Relaxed structures from a DFT study of F on C's site next to interstitial F in SiC (P63mc); 4H polytype, on the C site with 4 Si at 1.89 Å

They can include metastable forms, forms that only their symmetry keeps from distorting, and reference structures, such as a clean host or a free molecule. Many lattices were held, and may come from another functional. Learned potentials proposed many of the starting structures, and made any amorphous part.

A supercell with the defect (79 C, 2 F and 80 Si atoms), relaxed in r2SCAN:
161
Lattice="-6.1558 10.6622 0 7.6948 -2.6655 -10.0772 -12.3116 -5.3311 0" pbc="T T T"
Si 0.001 -5.327 -10.07
Si -4.625 -2.675 -10.07
Si -1.53 -2.67 -10.07
Si -6.178 -0.007 -10.047
Si 0.031 -0.006 -10.04
Si -4.624 2.687 -10.048
Si -1.523 2.688 -10.046
C -6.154 -5.336 -8.185
C -3.077 -5.333 -8.188
C -7.692 -2.672 -8.194
C -4.617 -2.665 -8.186
C -1.541 -2.662 -8.187
C 1.538 -2.664 -8.189
C 4.604 -2.66 -8.213
C -9.232 -0.016 -8.209
C -6.163 -0.005 -8.172
C -3.079 0 -8.189
C 0.01 -0.005 -8.167
C 3.079 -0.002 -8.188
C -10.772 2.658 -8.207
C -7.683 2.67 -8.21
C -4.616 2.676 -8.171
C -1.538 2.671 -8.171
C 1.541 2.663 -8.189
C -6.155 5.336 -8.181
C -3.08 5.333 -8.189
C -0.004 5.319 -8.209
Si -4.614 -6.22 -7.571
Si -6.156 -3.557 -7.555
Si -3.079 -3.554 -7.556
Si -0.001 -3.55 -7.553
Si -7.696 -0.9 -7.557
Si -1.539 -0.887 -7.552
Si 4.616 -0.891 -7.559
Si -9.207 1.76 -7.617
Si -6.156 1.778 -7.553
Si 3.08 1.775 -7.558
Si -7.693 4.443 -7.559
Si -1.545 4.444 -7.555
Si 1.537 4.441 -7.566
Si -3.082 7.109 -7.56
Si -0.029 7.093 -7.62
Si -4.62 -0.889 -7.55
Si 1.545 -0.893 -7.546
Si -3.079 1.779 -7.55
Si 0.003 1.778 -7.549
Si -4.617 4.45 -7.546
C -12.355 1.749 -5.75
C -7.695 -6.222 -5.663
C -9.233 -3.555 -5.666
C -6.153 -3.563 -5.664
C -3.082 -3.555 -5.665
C -10.776 -0.885 -5.666
C -7.689 -0.902 -5.67
C -4.623 -0.888 -5.659
C -1.544 -0.885 -5.663
C 1.539 -0.888 -5.658
C -9.198 1.753 -5.744
C -6.16 1.783 -5.658
C -3.085 1.775 -5.66
C -0.003 1.78 -5.66
C -7.697 4.444 -5.663
C -4.617 4.448 -5.657
C -1.552 4.435 -5.667
C -6.159 7.111 -5.662
C -3.081 7.112 -5.663
C -10.77 4.414 -5.642
Si -10.779 2.589 -5.356
Si -9.215 -0.017 -5.056
Si -0.024 5.314 -5.057
Si -1.533 7.991 -5.052
Si -6.157 -5.336 -5.03
Si -7.694 -2.673 -5.039
Si -4.62 -2.667 -5.036
Si -1.54 -2.661 -5.039
Si -6.163 0.004 -5.036
Si -3.083 -0.001 -5.037
Si -0.001 0.002 -5.037
Si 3.075 0.001 -5.038
Si -7.702 2.668 -5.05
Si -4.619 2.67 -5.036
Si -1.546 2.661 -5.038
Si 1.54 2.662 -5.038
Si -9.228 5.335 -5.03
Si -6.154 5.335 -5.038
Si -3.076 5.336 -5.033
Si -4.619 8 -5.036
F -10.792 1.888 -3.767
C -9.236 -5.329 -3.152
C -10.773 -2.678 -3.154
C -7.696 -2.66 -3.151
C -12.349 -0.061 -3.158
C -9.199 -0.046 -3.162
C -3.083 0.002 -3.152
C -0.004 0.005 -3.151
C -13.832 2.656 -3.159
C -7.723 2.675 -3.155
C -1.552 2.65 -3.152
C -6.146 5.341 -3.153
C -12.339 5.396 -3.154
C -9.19 5.412 -3.15
C -7.685 8.023 -3.154
C -4.615 8.001 -3.151
C -4.621 -2.646 -3.149
C -6.163 0.011 -3.148
C -4.621 2.668 -3.15
C -3.076 5.333 -3.147
F -10.742 3.526 -2.554
Si -10.776 -4.446 -2.53
Si -7.712 -4.418 -2.516
Si -12.324 -1.815 -2.517
Si -9.23 -1.8 -2.518
Si -6.159 -1.768 -2.517
Si -3.079 -1.769 -2.524
Si -10.773 0.577 -2.468
Si -13.846 0.881 -2.521
Si -7.705 0.892 -2.52
Si -4.62 0.891 -2.523
Si -1.547 0.882 -2.524
Si -15.384 3.556 -2.519
Si -6.154 3.565 -2.519
Si -3.078 3.552 -2.519
Si -4.608 6.221 -2.524
Si -10.771 6.252 -2.524
Si -7.661 6.263 -2.52
Si -6.15 8.897 -2.526
Si -12.543 3.741 -2.391
Si -9.007 3.752 -2.377
C -10.768 -4.444 -0.634
C -12.313 -1.787 -0.621
C -9.231 -1.779 -0.621
C -6.155 -1.777 -0.622
C -13.846 0.888 -0.623
C -10.772 0.887 -0.639
C -7.694 0.892 -0.621
C -4.62 0.889 -0.632
C -1.54 0.884 -0.63
C -15.393 3.548 -0.626
C -3.072 3.55 -0.624
C -12.352 3.567 -0.566
C -9.181 3.57 -0.555
C -6.145 3.551 -0.623
C -13.848 6.231 -0.623
C -10.768 6.212 -0.621
C -7.683 6.226 -0.626
C -4.611 6.212 -0.631
C -9.234 8.883 -0.63
C -6.153 8.885 -0.634
Si -10.77 -2.67 -0.003
Si -6.154 -0.001 -0.002
Si -3.085 0.001 -0.017
Si 0.003 0 -0.021
Si -10.77 2.676 -0.001
Si -4.609 2.663 -0.001
Si -1.539 2.657 0
Si -15.382 5.333 -0.014
Si -6.15 5.331 -0.001
Si -3.075 5.325 -0.005
Si -10.772 7.997 -0.002
Si -7.691 7.997 -0.014
Si -4.62 7.986 -0.015
